Relaxed point defects in Hf7ZrO16 (P-1)

Each is one defect in a periodic cell, named by the atoms that it adds and removes. Nearby atoms may have rearranged, and its site needn't be the most stable one. Unless it was free, the lattice is the bulk crystal's, which may come from another functional.

Mo in place of one Zr atom (Hf28MoO64Zr3, charge +1, atomic moments summing to 0.9 μB), loosely relaxed in HSE06:
96
Lattice="5.1109 -3.9382 -7.9499 -6.3198 -8.2262 0.003 -5.5709 4.271 -7.9427" pbc="T T T"
O -4.441 -5.296 -14.999
O -1.26 -1.216 -15.01
O -7.094 -6.034 -14.002
O -3.992 -1.927 -14.002
Hf -3.645 -4.031 -13.632
Hf -0.476 0.09 -13.635
O -2.526 -5.732 -13.036
O 0.63 -1.62 -13.033
Hf -6.616 -5.028 -12.18
Hf -3.409 -0.92 -12.179
O -5.664 -7.065 -12.021
O -2.495 -2.951 -12.029
O -4.522 -4.766 -11.826
O -1.35 -0.662 -11.81
Hf -3.565 -6.811 -11.653
Hf -0.398 -2.712 -11.656
O -1.616 -7.46 -11.058
O -6.981 -3.359 -11.054
O 1.534 -3.356 -11.067
O -3.832 0.752 -11.082
O -7.652 -6.103 -10.797
O -4.471 -1.977 -10.802
Hf -6.526 -7.801 -10.194
Hf -3.368 -3.697 -10.198
O -4.318 -8.175 -10.034
O -9.653 -4.071 -10.04
O -1.135 -4.09 -10.025
O -6.491 0.049 -10.043
O -3.068 -5.783 -9.835
O 0.077 -1.676 -9.827
Hf -0.865 -6.187 -9.67
Zr -6.199 -2.064 -9.665
Zr 2.309 -2.055 -9.681
Hf -3.042 2.042 -9.671
O 0.262 -7.88 -9.084
O -5.075 -3.787 -9.069
O 3.442 -3.772 -9.061
O -1.93 0.328 -9.081
O -5.763 -6.522 -8.799
O -2.604 -2.442 -8.783
Hf -3.821 -7.156 -8.206
Hf -9.175 -3.04 -8.205
Hf -0.649 -3.037 -8.226
Hf -6.002 1.054 -8.201
O -8.221 -5.09 -8.068
O -2.871 -9.178 -8.036
O 0.256 -5.124 -7.963
O -5.059 -0.977 -8.029
O -3.911 1.3 -7.859
O -1.71 -6.883 -7.83
O -7.074 -2.807 -7.821
O 1.434 -2.829 -7.844
Hf -0.784 -8.913 -7.675
Hf -6.125 -4.846 -7.677
Hf 2.402 -4.837 -7.675
Hf -2.962 -0.738 -7.682
O -4.169 -5.483 -7.075
O -1.023 -1.392 -7.085
O -4.868 -8.242 -6.825
O -1.649 -4.187 -6.802
O -10.215 -4.112 -6.825
O -7.056 -0.012 -6.819
Hf -3.74 -9.938 -6.228
Zr -9.082 -5.838 -6.223
Mo -0.562 -5.766 -6.199
Hf -5.932 -1.725 -6.221
O -6.858 -6.229 -6.064
O -3.704 -2.135 -6.065
O 2.881 -3.806 -5.852
O -2.461 0.272 -5.862
O -0.325 -7.813 -5.848
O -5.621 -3.818 -5.849
Hf -3.416 -4.2 -5.699
Hf -0.251 -0.098 -5.694
O -2.199 -5.963 -5.177
O 0.854 -1.825 -5.114
O 0.162 -4.595 -4.91
O -2.991 -8.666 -4.829
O -8.3 -4.542 -4.832
O -5.148 -0.443 -4.844
Hf -6.366 -5.193 -4.251
Hf -3.219 -1.09 -4.246
O -5.425 -7.24 -4.082
O -2.262 -3.135 -4.091
O -4.226 -4.976 -3.917
O -1.116 -0.841 -3.864
Hf -3.331 -7.004 -3.703
Hf -0.187 -2.832 -3.691
O -7.405 -6.27 -2.865
O -4.251 -2.154 -2.844
Hf -6.286 -7.954 -2.244
Hf -3.134 -3.851 -2.249
O -2.85 -5.94 -1.885
O 0.327 -1.829 -1.894
O -5.53 -6.661 -0.863
O -2.372 -2.572 -0.858

Mo in place of one Zr atom (Hf28MoO64Zr3, atomic moments summing to 1.9 μB), loosely relaxed in HSE06:
96
Lattice="5.1109 -3.9382 -7.9499 -6.3198 -8.2262 0.003 -5.5709 4.271 -7.9427" pbc="T T T"
O -4.416 -5.318 -15.021
O -1.265 -1.219 -15.011
O -7.1 -6.056 -14.004
O -4.002 -1.933 -14.034
Hf -3.655 -4.033 -13.634
Hf -0.491 0.079 -13.637
O -2.524 -5.736 -13.036
O 0.63 -1.621 -13.031
Hf -6.604 -5.028 -12.188
Hf -3.469 -0.91 -12.198
O -5.66 -7.066 -12.023
O -2.511 -2.949 -12.044
O -4.508 -4.78 -11.805
O -1.359 -0.661 -11.815
Hf -0.415 -2.704 -11.659
Hf -3.558 -6.81 -11.645
O 1.525 -3.354 -11.066
O -3.812 0.755 -11.058
O -1.619 -7.462 -11.05
O -6.979 -3.372 -11.043
O -7.653 -6.106 -10.799
O -4.47 -1.987 -10.787
Hf -6.532 -7.799 -10.198
Hf -3.366 -3.695 -10.199
O -4.316 -8.175 -10.034
O -9.656 -4.085 -10.038
O -1.155 -4.075 -10.048
O -6.499 0.043 -10.027
O -3.059 -5.785 -9.821
O 0.076 -1.671 -9.833
Hf -0.853 -6.17 -9.659
Zr -6.201 -2.067 -9.666
Zr 2.308 -2.058 -9.682
Hf -3.043 2.045 -9.667
O 0.264 -7.879 -9.076
O -5.067 -3.788 -9.061
O 3.435 -3.774 -9.066
O -1.92 0.335 -9.067
O -5.759 -6.521 -8.801
O -2.6 -2.429 -8.789
Hf -3.816 -7.157 -8.204
Hf -9.174 -3.054 -8.214
Hf -0.653 -3.05 -8.219
Hf -6.005 1.06 -8.205
O -8.214 -5.09 -8.062
O 0.281 -5.091 -8.068
O -2.866 -9.179 -8.04
O -5.055 -0.977 -8.029
O -3.909 1.3 -7.854
O -1.707 -6.9 -7.823
O -7.071 -2.812 -7.824
O 1.435 -2.805 -7.837
Hf -0.773 -8.929 -7.667
Hf -6.115 -4.844 -7.672
Hf 2.375 -4.835 -7.679
Hf -2.958 -0.739 -7.677
O -4.168 -5.486 -7.073
O -1.015 -1.383 -7.083
O -4.865 -8.237 -6.827
O -10.218 -4.12 -6.827
O -1.65 -4.144 -6.798
O -7.059 -0.018 -6.827
Mo -0.592 -5.814 -6.262
Hf -3.737 -9.937 -6.229
Zr -9.083 -5.835 -6.221
Hf -5.929 -1.723 -6.221
O -6.856 -6.226 -6.06
O -3.702 -2.127 -6.062
O 2.873 -3.804 -5.86
O -2.461 0.28 -5.86
O -0.283 -7.91 -5.837
O -5.62 -3.816 -5.849
Hf -3.393 -4.207 -5.688
Hf -0.248 -0.096 -5.691
O -2.241 -5.922 -5.111
O 0.876 -1.792 -5.095
O -2.975 -8.658 -4.841
O 0.181 -4.55 -4.84
O -8.303 -4.539 -4.831
O -5.153 -0.435 -4.848
Hf -6.363 -5.188 -4.245
Hf -3.217 -1.088 -4.246
O -5.421 -7.232 -4.079
O -2.27 -3.121 -4.078
O -4.253 -4.953 -3.892
O -1.119 -0.832 -3.872
Hf -3.32 -6.987 -3.717
Hf -0.173 -2.876 -3.718
O -7.408 -6.273 -2.868
O -4.26 -2.156 -2.856
Hf -6.288 -7.97 -2.25
Hf -3.135 -3.85 -2.25
O -2.852 -5.945 -1.886
O 0.325 -1.835 -1.888
O -5.532 -6.674 -0.865
O -2.373 -2.567 -0.866

Mo in place of one Zr atom (Hf28MoO64Zr3, charge -1, atomic moments summing to 2.8 μB), loosely relaxed in HSE06:
96
Lattice="5.1109 -3.9382 -7.9499 -6.3198 -8.2262 0.003 -5.5709 4.271 -7.9427" pbc="T T T"
O -1.208 -1.193 -15.059
O -4.389 -5.318 -15.037
O -7.087 -6.048 -14.01
O -3.7 -1.961 -14.02
Hf -3.631 -4.011 -13.641
Hf -0.492 0.078 -13.644
O -2.508 -5.736 -13.035
O 0.633 -1.624 -13.035
Hf -6.583 -5.012 -12.203
Hf -3.465 -0.939 -12.217
O -5.654 -7.06 -12.029
O -2.486 -2.982 -11.993
O -4.496 -4.776 -11.799
O -1.351 -0.668 -11.822
Hf -3.555 -6.794 -11.645
Hf -0.411 -2.7 -11.648
O 1.525 -3.358 -11.06
O -3.807 0.753 -11.068
O -1.632 -7.459 -11.039
O -6.984 -3.377 -11.038
O -7.65 -6.105 -10.817
O -4.479 -2.005 -10.801
Hf -6.529 -7.797 -10.213
Hf -3.354 -3.695 -10.189
O -4.32 -8.178 -10.036
O -9.664 -4.098 -10.022
O -1.149 -4.079 -10.029
O -6.498 0.03 -10.044
O -3.062 -5.779 -9.818
O 0.081 -1.669 -9.829
Zr -6.199 -2.07 -9.673
Zr 2.299 -2.068 -9.662
Hf -3.041 2.036 -9.686
Hf -0.844 -6.166 -9.643
O 0.272 -7.87 -9.065
O -5.063 -3.785 -9.052
O 3.425 -3.781 -9.063
O -1.913 0.342 -9.076
O -5.771 -6.515 -8.812
O -2.588 -2.399 -8.815
Hf -3.835 -7.169 -8.214
Hf -9.164 -3.053 -8.209
Hf -0.648 -3.058 -8.205
Hf -6 1.063 -8.223
O -8.212 -5.094 -8.061
O 0.299 -5.094 -8.101
O -2.871 -9.199 -8.035
O -5.037 -0.979 -8.047
O -1.756 -6.937 -7.851
O -3.9 1.303 -7.862
O -7.062 -2.815 -7.825
O 1.433 -2.801 -7.817
Hf -0.753 -8.925 -7.659
Hf -6.121 -4.845 -7.675
Hf -2.949 -0.732 -7.686
Hf 2.353 -4.864 -7.648
O -4.185 -5.494 -7.074
O -1.012 -1.367 -7.086
O -4.867 -8.235 -6.824
O -10.202 -4.112 -6.815
O -1.746 -4.056 -6.825
O -7.03 -0.032 -6.846
Mo -0.787 -5.793 -6.283
Hf -3.731 -9.938 -6.225
Zr -9.079 -5.833 -6.219
Hf -5.921 -1.713 -6.232
O -6.861 -6.224 -6.054
O -3.72 -2.109 -6.061
O -0.232 -7.927 -5.85
O 2.898 -3.787 -5.861
O -2.465 0.285 -5.858
O -5.629 -3.816 -5.848
Hf -3.446 -4.201 -5.672
Hf -0.253 -0.095 -5.687
O 0.876 -1.787 -5.095
O -2.361 -5.881 -5.016
O 0.2 -4.562 -4.868
O -2.965 -8.645 -4.848
O -8.308 -4.535 -4.826
O -5.154 -0.429 -4.842
Hf -6.382 -5.191 -4.224
Hf -3.217 -1.087 -4.245
O -5.437 -7.242 -4.07
O -2.284 -3.124 -4.082
O -1.125 -0.837 -3.875
O -4.32 -4.925 -3.837
Hf -3.357 -6.992 -3.687
Hf -0.163 -2.911 -3.744
O -7.419 -6.279 -2.853
O -4.266 -2.161 -2.864
Hf -3.137 -3.858 -2.253
Hf -6.304 -7.985 -2.239
O -2.856 -5.949 -1.876
O 0.325 -1.848 -1.903
O -5.53 -6.682 -0.86
O -2.363 -2.57 -0.877

Mo in place of one Zr atom (Hf28MoO64Zr3, charge -2, atomic moments summing to 1.9 μB), relaxed in HSE06:
96
Lattice="5.1109 -3.9382 -7.9499 -6.3198 -8.2262 0.003 -5.5709 4.271 -7.9427" pbc="T T T"
O -4.378 -5.31 -15.046
O -1.211 -1.183 -15.046
O -7.087 -6.051 -14.008
O -3.697 -1.956 -14.017
Hf -3.637 -4.001 -13.639
Hf -0.492 0.084 -13.64
O -2.508 -5.729 -13.037
O 0.635 -1.616 -13.029
Hf -6.577 -4.997 -12.212
Hf -3.479 -0.923 -12.212
O -5.647 -7.05 -12.029
O -2.491 -2.97 -11.998
O -4.49 -4.769 -11.791
O -1.348 -0.661 -11.814
Hf -3.543 -6.787 -11.64
Hf -0.418 -2.698 -11.639
O 1.522 -3.356 -11.059
O -1.632 -7.454 -11.045
O -6.978 -3.372 -11.031
O -3.794 0.758 -11.034
O -7.65 -6.098 -10.821
O -4.483 -2.002 -10.799
Hf -6.527 -7.79 -10.214
Hf -3.347 -3.684 -10.187
O -1.17 -4.061 -10.051
O -4.319 -8.174 -10.038
O -9.661 -4.088 -10.022
O -6.496 0.043 -10.027
O -3.067 -5.769 -9.812
O 0.089 -1.662 -9.826
Zr -6.197 -2.058 -9.671
Zr 2.303 -2.071 -9.656
Hf -3.034 2.053 -9.673
Hf -0.845 -6.157 -9.607
O 0.277 -7.869 -9.06
O 3.424 -3.775 -9.057
O -1.896 0.362 -9.056
O -5.055 -3.773 -9.04
O -5.771 -6.503 -8.821
O -2.581 -2.362 -8.84
O 0.366 -5.062 -8.288
Hf -3.83 -7.176 -8.213
Hf -0.634 -3.065 -8.207
Hf -9.166 -3.041 -8.214
Hf -6.003 1.081 -8.214
O -8.206 -5.083 -8.057
O -2.876 -9.212 -8.035
O -5.034 -0.97 -8.043
O -1.782 -6.98 -7.869
O -3.896 1.31 -7.852
O -7.06 -2.806 -7.825
O 1.445 -2.775 -7.8
Hf -6.111 -4.841 -7.671
Hf -2.942 -0.73 -7.683
Hf -0.758 -8.912 -7.649
Hf 2.327 -4.854 -7.631
O -4.197 -5.509 -7.068
O -1.009 -1.371 -7.068
O -1.811 -4.042 -6.913
O -4.874 -8.235 -6.826
O -10.203 -4.107 -6.819
O -7.029 -0.028 -6.846
Mo -0.733 -5.717 -6.386
Hf -3.729 -9.935 -6.222
Zr -9.079 -5.826 -6.217
Hf -5.916 -1.71 -6.228
O -6.861 -6.218 -6.053
O -3.717 -2.098 -6.061
O -2.461 0.294 -5.854
O -0.22 -7.95 -5.846
O -5.62 -3.811 -5.849
O 2.895 -3.778 -5.841
Hf -3.419 -4.212 -5.677
Hf -0.25 -0.089 -5.677
O 0.888 -1.766 -5.075
O -2.336 -5.859 -5.023
O -2.954 -8.631 -4.858
O -8.31 -4.527 -4.829
O 0.213 -4.521 -4.822
O -5.155 -0.416 -4.848
Hf -6.378 -5.177 -4.223
Hf -3.22 -1.089 -4.241
O -5.432 -7.23 -4.068
O -2.269 -3.114 -4.09
O -1.129 -0.821 -3.868
O -4.321 -4.925 -3.831
Hf -3.333 -6.962 -3.712
Hf -0.153 -2.904 -3.728
O -7.417 -6.27 -2.854
O -4.274 -2.181 -2.899
Hf -3.14 -3.841 -2.258
Hf -6.302 -7.977 -2.236
O -2.85 -5.938 -1.876
O 0.331 -1.831 -1.883
O -5.53 -6.673 -0.862
O -2.364 -2.565 -0.871
